Relaxed structures: Ga2GeO5

In Ga2GeO5, one Ge atom in 4 was replaced by V or Nb. All runs used one cell of 32 atoms, in which the atoms and the lattice relaxed.

V substituting for Ge in Ga2GeO5 (Pnnm), 1 in 4, spin-polarized, relaxed in r2SCAN:
32
Lattice="0 0 5.8583 8.0857 0.0653 0 0.0668 8.3494 0" pbc="T T T"
O 0.598 1.133 0
Ge 6.102 2.11 0
Ga 1.076 2.963 0
O 4.615 3.059 0
O 7.281 3.383 0
O 0.846 4.915 0
O 3.427 5.312 0
Ga 7.062 5.359 0
V 1.884 6.323 0
O 7.767 7.186 0
Ga 0.037 0.005 1.447
O 6.245 1.076 1.416
O 2.199 3.123 1.504
Ga 4.035 4.219 1.498
O 5.944 5.314 1.495
O 1.922 7.368 1.465
O 3.261 0.878 2.929
O 0.55 1.191 2.929
Ga 5.12 1.227 2.929
Ge 2.055 2.118 2.929
O 4.679 3.095 2.929
O 3.477 5.362 2.929
Ge 6.11 6.311 2.929
Ga 3.078 7.236 2.929
O 7.601 7.265 2.929
O 4.933 7.581 2.929
Ga 0.037 0.005 4.412
O 6.245 1.076 4.443
O 2.199 3.123 4.355
Ga 4.035 4.219 4.36
O 5.944 5.314 4.363
O 1.922 7.368 4.393

V substituting for Ge in Ga2GeO5 (Pnnm), 1 in 4, spin-polarized, relaxed in PBEsol:
32
Lattice="0 0 5.8811 8.0888 0.0656 0 0.067 8.3666 0" pbc="T T T"
O 0.59 1.137 0
Ge 6.11 2.112 0
Ga 1.08 2.97 0
O 4.611 3.064 0
O 7.289 3.398 0
O 0.849 4.929 0
O 3.418 5.331 0
Ga 7.065 5.374 0
V 1.883 6.34 0
O 7.79 7.196 0
O 6.247 1.069 1.422
Ga 0.034 0.006 1.454
O 2.2 3.142 1.508
Ga 4.042 4.231 1.502
O 5.941 5.317 1.497
O 1.922 7.372 1.467
O 3.261 0.874 2.941
O 0.543 1.197 2.941
Ga 5.123 1.232 2.941
Ge 2.059 2.13 2.941
O 4.673 3.099 2.941
O 3.496 5.378 2.941
Ge 6.105 6.319 2.941
Ga 3.076 7.25 2.941
O 7.611 7.273 2.941
O 4.933 7.605 2.941
Ga 0.034 0.006 4.427
O 2.2 3.142 4.373
Ga 4.042 4.231 4.379
O 5.941 5.317 4.384
O 1.922 7.372 4.414
O 6.247 1.069 4.459

V substituting for Ge in Ga2GeO5 (Pnnm), 1 in 4, spin-polarized, relaxed in r2SCAN+rVV10:
32
Lattice="0 0 5.8505 8.0476 0.0632 0 0.0645 8.3244 0" pbc="T T T"
O 0.602 1.13 0
Ge 6.069 2.095 0
Ga 1.074 2.955 0
O 4.581 3.036 0
O 7.243 3.37 0
O 0.845 4.902 0
O 3.421 5.306 0
Ga 7.026 5.341 0
V 1.879 6.31 0
O 7.719 7.163 0
Ga 0.034 0.006 1.445
O 6.216 1.059 1.412
O 2.191 3.124 1.503
Ga 4.019 4.206 1.496
O 5.909 5.286 1.493
O 1.911 7.358 1.462
O 3.243 0.877 2.925
O 0.534 1.199 2.925
Ga 5.098 1.222 2.925
Ge 2.041 2.118 2.925
O 4.669 3.085 2.925
O 3.452 5.345 2.925
Ge 6.081 6.283 2.925
Ga 3.06 7.214 2.925
O 7.574 7.228 2.925
O 4.911 7.556 2.925
O 2.191 3.124 4.348
Ga 0.034 0.006 4.405
O 6.216 1.059 4.438
Ga 4.019 4.206 4.355
O 5.909 5.286 4.358
O 1.911 7.358 4.389

Nb substituting for Ge in Ga2GeO5 (Pnnm), 1 in 4, spin-polarized, relaxed in r2SCAN:
32
Lattice="0 0 5.8805 8.1315 0.074 0 0.0756 8.4363 0" pbc="T T T"
O 0.569 1.148 0
Ge 6.127 2.115 0
Ga 1.068 2.974 0
O 4.634 3.037 0
O 7.293 3.392 0
O 0.811 4.894 0
O 3.527 5.285 0
Ga 7.097 5.387 0
Nb 1.911 6.42 0
O 7.861 7.261 0
O 6.273 1.075 1.421
Ga 0.006 0.042 1.465
O 2.212 3.134 1.508
Ga 4.072 4.227 1.512
O 6.004 5.387 1.509
O 1.938 7.57 1.533
O 3.309 0.922 2.94
O 0.533 1.243 2.94
Ga 5.154 1.25 2.94
Ge 2.063 2.131 2.94
O 4.743 3.138 2.94
O 3.494 5.42 2.94
Ge 6.161 6.391 2.94
Ga 3.129 7.34 2.94
O 7.637 7.378 2.94
O 4.973 7.661 2.94
O 1.938 7.57 4.348
Ga 0.006 0.042 4.415
O 2.212 3.134 4.372
Ga 4.072 4.227 4.369
O 6.004 5.387 4.372
O 6.273 1.075 4.46

Nb substituting for Ge in Ga2GeO5 (Pnnm), 1 in 4, spin-polarized, relaxed in PBEsol (doubtful):
32
Lattice="0 0 5.9399 8.192 0.0381 0 0.039 8.4159 0" pbc="T T T"
O 0.595 1.117 0
Ge 6.15 2.113 0
Ga 1.092 2.955 0
O 4.655 3.078 0
O 7.369 3.367 0
O 0.813 4.923 0
Ga 7.112 5.346 0
O 3.506 5.367 0
Nb 1.931 6.409 0
O 7.894 7.201 0
O 6.303 1.054 1.429
Ga 8.122 0.105 1.476
O 2.238 3.141 1.517
Ga 4.116 4.208 1.538
O 5.983 5.323 1.508
O 1.927 7.444 1.544
O 3.306 0.869 2.97
O 0.537 1.214 2.97
Ga 5.177 1.218 2.97
Ge 2.077 2.129 2.97
O 4.754 3.091 2.97
O 3.528 5.386 2.97
Ge 6.172 6.324 2.97
Ga 3.144 7.289 2.97
O 7.671 7.314 2.97
O 4.99 7.627 2.97
O 2.238 3.141 4.423
Ga 4.116 4.208 4.402
O 5.983 5.323 4.432
O 1.927 7.444 4.396
Ga 8.122 0.105 4.464
O 6.303 1.054 4.51

Nb substituting for Ge in Ga2GeO5 (Pnnm), 1 in 4, spin-polarized, relaxed in r2SCAN+rVV10:
32
Lattice="0 0 5.8724 8.0902 0.0683 0 0.0695 8.4065 0" pbc="T T T"
O 0.57 1.144 0
Ge 6.09 2.095 0
Ga 1.065 2.964 0
O 4.595 3.009 0
O 7.251 3.374 0
O 0.808 4.877 0
O 3.519 5.274 0
Ga 7.056 5.363 0
Nb 1.905 6.405 0
O 7.808 7.228 0
O 6.239 1.053 1.417
Ga 0.001 0.043 1.464
O 2.204 3.133 1.507
Ga 4.056 4.212 1.509
O 5.961 5.351 1.506
O 1.924 7.556 1.53
O 3.289 0.92 2.936
Ga 5.129 1.243 2.936
O 0.514 1.251 2.936
Ge 2.047 2.13 2.936
O 4.733 3.126 2.936
O 3.465 5.399 2.936
Ge 6.125 6.355 2.936
Ga 3.107 7.311 2.936
O 7.605 7.331 2.936
O 4.946 7.631 2.936
O 1.924 7.556 4.342
Ga 0.001 0.043 4.408
O 2.204 3.133 4.365
Ga 4.056 4.212 4.363
O 5.961 5.351 4.366
O 6.239 1.053 4.456
